Relaxed point defects in ScTa2N2 (R-3m)

Each is one defect in a periodic cell, named by the atoms that it adds and removes. Nearby atoms may have rearranged, and its site needn't be the most stable one. Unless it was free, the lattice is the bulk crystal's, which may come from another functional.

Cu in place of one Sc atom (CuN32Sc15Ta32), relaxed in r2SCAN:
80
Lattice="6.1401 -3.545 -7.6082 0 7.0899 -7.6082 6.1401 3.545 7.6082" pbc="T T T"
Cu 6.154 3.552 -14.92
Ta 6.143 1.785 -12.612
Ta 4.617 4.427 -12.612
Ta 7.669 4.428 -12.611
Ta 6.143 3.547 -10.203
N 9.226 5.326 -8.95
N 6.143 -0.013 -8.95
N 4.606 2.659 -8.946
N 7.68 2.659 -8.946
N 3.06 5.326 -8.95
N 6.143 5.321 -8.946
Sc 3.073 1.774 -7.611
Sc 6.143 1.765 -7.61
Sc 4.6 4.438 -7.61
Sc 7.686 4.438 -7.61
N 4.606 0.877 -6.272
N 7.68 0.877 -6.273
N 6.143 3.547 -6.281
N 3.062 3.551 -6.272
N 9.224 3.551 -6.273
N 4.599 6.213 -6.273
N 7.687 6.213 -6.273
N 6.143 -1.726 -6.217
N 1.577 6.183 -6.217
N 10.71 6.184 -6.218
Ta 3.073 0.001 -5.008
Ta 6.143 0.035 -4.986
Ta 9.214 0.001 -5.008
Ta 1.537 2.661 -5.008
Ta 4.615 2.664 -5.015
Ta 7.671 2.665 -5.015
Ta 10.749 2.661 -5.008
Ta 3.102 5.303 -4.986
Ta 6.143 5.311 -5.015
Ta 9.184 5.303 -4.986
Ta 4.607 7.979 -5.008
Ta 7.679 7.979 -5.008
Ta 4.605 -0.885 -2.605
Ta 7.68 -0.885 -2.605
Ta 3.097 1.788 -2.625
Ta 6.143 1.781 -2.599
Ta 9.188 1.789 -2.626
Ta 1.536 4.431 -2.605
Ta 4.614 4.429 -2.599
Ta 7.672 4.429 -2.599
Ta 10.75 4.431 -2.605
Ta 3.074 7.094 -2.605
Ta 6.143 7.063 -2.626
Ta 9.212 7.094 -2.605
N 1.557 0.899 -1.399
N 10.726 0.9 -1.401
N 6.143 8.839 -1.401
N 4.6 0.882 -1.341
N 7.686 0.882 -1.341
N 3.064 3.542 -1.341
N 6.143 3.547 -1.334
N 9.222 3.542 -1.341
N 4.607 6.215 -1.341
N 7.679 6.215 -1.341
Sc 3.025 0.003 -0.009
Sc 6.143 0.002 -0.003
Sc 9.263 0.003 -0.009
Sc 1.515 2.618 -0.009
Sc 10.771 2.617 -0.009
Sc 4.6 2.656 -0.001
Sc 7.686 2.656 -0.001
Sc 3.073 5.319 -0.003
Sc 6.143 5.329 -0.001
Sc 4.634 8.02 -0.009
Sc 7.652 8.019 -0.009
N 3.059 1.766 1.336
N 6.143 1.772 1.332
N 9.227 1.766 1.336
N 4.606 4.434 1.332
N 7.68 4.434 1.332
N 6.143 7.108 1.336
Ta 6.143 3.547 2.595
Ta 4.628 2.672 5.01
Ta 7.657 2.672 5.01
Ta 6.143 5.295 5.01

Cu in place of one Ta atom (CuN32Sc16Ta31), relaxed in r2SCAN:
80
Lattice="6.1401 -3.545 -7.6082 0 7.0899 -7.6082 6.1401 3.545 7.6082" pbc="T T T"
Ta 6.14 1.764 -12.6
Ta 4.598 4.435 -12.6
Ta 7.682 4.435 -12.6
Cu 6.14 3.545 -10.554
N 6.14 0.016 -8.95
N 4.53 2.616 -8.897
N 7.75 2.616 -8.897
N 3.084 5.309 -8.95
N 9.196 5.309 -8.95
N 6.14 5.404 -8.897
Sc 4.607 -0.881 -7.61
Sc 7.674 -0.881 -7.61
Sc 6.14 1.793 -7.643
Sc 1.54 4.43 -7.61
Sc 4.623 4.421 -7.643
Sc 7.657 4.421 -7.643
Sc 10.74 4.43 -7.61
Sc 3.073 7.086 -7.61
Sc 9.207 7.086 -7.61
N 6.14 -1.766 -6.272
N 4.608 0.885 -6.261
N 7.672 0.885 -6.261
N 3.071 3.548 -6.261
N 6.14 3.545 -6.27
N 9.209 3.548 -6.261
N 1.541 6.2 -6.272
N 4.603 6.202 -6.261
N 7.677 6.202 -6.261
N 10.739 6.2 -6.272
Ta 3.07 -0.001 -4.991
Ta 6.14 -0.011 -4.999
Ta 9.21 -0.001 -4.991
Ta 1.534 2.659 -4.991
Ta 4.602 2.657 -5.013
Ta 7.678 2.657 -5.013
Ta 10.746 2.659 -4.991
Ta 3.06 5.323 -4.999
Ta 6.14 5.321 -5.013
Ta 9.22 5.323 -4.999
Ta 4.604 7.977 -4.991
Ta 7.676 7.977 -4.991
Ta 4.655 -0.932 -2.592
Ta 7.625 -0.932 -2.592
Ta 3.082 1.78 -2.607
Ta 6.14 1.777 -2.606
Ta 9.198 1.78 -2.607
Ta 4.609 4.429 -2.606
Ta 7.671 4.429 -2.606
Ta 1.52 4.498 -2.592
Ta 10.76 4.498 -2.592
Ta 3.005 7.069 -2.592
Ta 6.14 7.076 -2.607
Ta 9.275 7.069 -2.592
N 1.537 0.887 -1.343
N 4.598 0.883 -1.35
N 7.682 0.883 -1.35
N 10.744 0.887 -1.343
N 3.063 3.54 -1.35
N 6.14 3.545 -1.33
N 9.217 3.54 -1.35
N 4.606 6.212 -1.35
N 7.675 6.212 -1.35
N 6.14 8.861 -1.343
Sc 0 0 0.001
Sc 6.14 0.028 0.027
Sc 4.606 2.659 0.007
Sc 7.674 2.659 0.007
Sc 3.094 5.304 0.027
Sc 6.14 5.316 0.007
Sc 9.186 5.304 0.027
N 3.069 1.772 1.338
N 9.211 1.772 1.338
N 6.14 7.091 1.338
N 6.14 1.779 1.359
N 4.611 4.428 1.359
N 7.669 4.428 1.359
Ta 6.14 3.545 2.614
Ta 4.596 2.653 5.01
Ta 7.684 2.653 5.01
Ta 6.14 5.328 5.01

Cu in place of one N atom (CuN31Sc16Ta32), relaxed in r2SCAN:
80
Lattice="6.1401 -3.545 -7.6082 0 7.0899 -7.6082 6.1401 3.545 7.6082" pbc="T T T"
Sc 6.143 3.547 -15.204
Ta 6.143 1.78 -12.603
Ta 4.613 4.43 -12.603
Ta 7.673 4.43 -12.603
Ta 6.143 3.547 -10.195
N 6.143 -0.026 -8.974
N 4.592 2.651 -8.975
N 7.694 2.651 -8.974
N 3.049 5.333 -8.974
N 6.143 5.338 -8.974
N 9.237 5.333 -8.974
Sc 6.143 1.672 -7.705
Sc 4.519 4.484 -7.705
Sc 7.767 4.484 -7.705
Sc 4.601 -0.895 -7.591
Sc 3.085 1.781 -7.597
Sc 9.201 1.781 -7.597
Sc 1.526 4.432 -7.591
Sc 6.143 7.078 -7.597
N 6.143 -1.775 -6.259
N 4.591 0.863 -6.258
N 7.696 0.863 -6.258
N 3.042 3.544 -6.258
N 9.244 3.544 -6.258
N 1.535 6.207 -6.259
N 4.595 6.233 -6.258
N 7.691 6.233 -6.258
N 10.752 6.207 -6.259
Cu 6.143 3.547 -6.225
Ta 3.043 -0.026 -5.012
Ta 6.143 0.018 -5.012
Ta 9.244 -0.026 -5.012
Ta 1.499 2.648 -5.012
Ta 10.787 2.648 -5.012
Ta 3.087 5.311 -5.012
Ta 9.199 5.311 -5.012
Ta 4.6 8.018 -5.012
Ta 7.687 8.018 -5.012
Ta 4.448 2.568 -4.911
Ta 7.838 2.568 -4.911
Ta 6.143 5.504 -4.911
Ta 4.613 -0.875 -2.618
Ta 7.674 -0.875 -2.618
Ta 3.062 1.768 -2.585
Ta 6.143 1.783 -2.589
Ta 9.224 1.768 -2.585
Ta 1.549 4.432 -2.618
Ta 4.616 4.429 -2.589
Ta 7.671 4.429 -2.589
Ta 10.738 4.432 -2.618
Ta 3.079 7.083 -2.618
Ta 6.143 7.105 -2.585
Ta 9.207 7.083 -2.618
N 1.522 0.879 -1.335
N 4.605 0.887 -1.339
N 7.682 0.887 -1.339
N 10.764 0.879 -1.335
N 3.07 3.544 -1.339
N 6.143 3.547 -1.321
N 9.216 3.544 -1.339
N 4.609 6.209 -1.339
N 7.678 6.209 -1.339
N 6.143 8.882 -1.335
Sc 3.068 0.013 0.017
Sc 9.218 0.013 0.017
Sc 1.546 2.65 0.017
Sc 4.611 2.662 -0.008
Sc 7.676 2.662 -0.008
Sc 6.143 5.316 -0.008
Sc 4.621 7.976 0.017
N 3.067 1.771 1.336
N 6.143 1.789 1.33
N 9.219 1.771 1.336
N 4.621 4.425 1.33
N 7.665 4.425 1.33
N 6.143 7.099 1.336
Ta 6.143 3.547 2.607
Ta 4.607 2.66 5.008
Ta 7.679 2.66 5.008
Ta 6.143 5.32 5.008
